Relaxed surfaces of RhNi2B (Pnma)

Miller indices refer to the conventional cell with roughly a = 5.4 Å, b = 6.7 Å, c = 4.5 Å. A slab's termination, or an adsorbate's site, needn't be the most stable one. Unless it was free, the lattice is the bulk crystal's, which may come from another functional.

A (010) slab (8 B, 16 Ni and 8 Rh atoms, net moment 2.2 μB), relaxed in RPBE:
32
Lattice="4.4741 0 0 0 5.4883 0 0 0 27.1964" pbc="T T F"
Ni 1.556 0.974 7.264
Ni 0.681 3.718 7.264
Rh 3.85 0.146 8.406
Rh 2.861 2.89 8.406
B 0.362 2.097 8.454
B 1.875 4.841 8.454
Ni 1.58 0.991 9.735
Ni 0.657 3.735 9.735
Ni 3.83 1.761 10.595
Ni 2.881 4.505 10.595
B 2.596 0.641 11.871
Rh 1.656 2.58 11.884
B 4.115 3.385 11.871
Rh 0.581 5.324 11.884
Ni 3.822 1.763 13.147
Ni 2.889 4.507 13.147
Ni 1.585 0.981 14.049
Ni 0.652 3.725 14.049
Rh 3.893 0.165 15.312
B 0.359 2.103 15.326
Rh 2.818 2.909 15.312
B 1.878 4.847 15.326
Ni 1.593 0.983 16.601
Ni 0.644 3.727 16.601
Ni 3.817 1.754 17.461
Ni 2.894 4.498 17.461
B 2.599 0.647 18.742
B 4.112 3.392 18.742
Rh 1.613 2.598 18.79
Rh 0.624 5.342 18.79
Ni 3.793 1.77 19.932
Ni 2.918 4.514 19.932
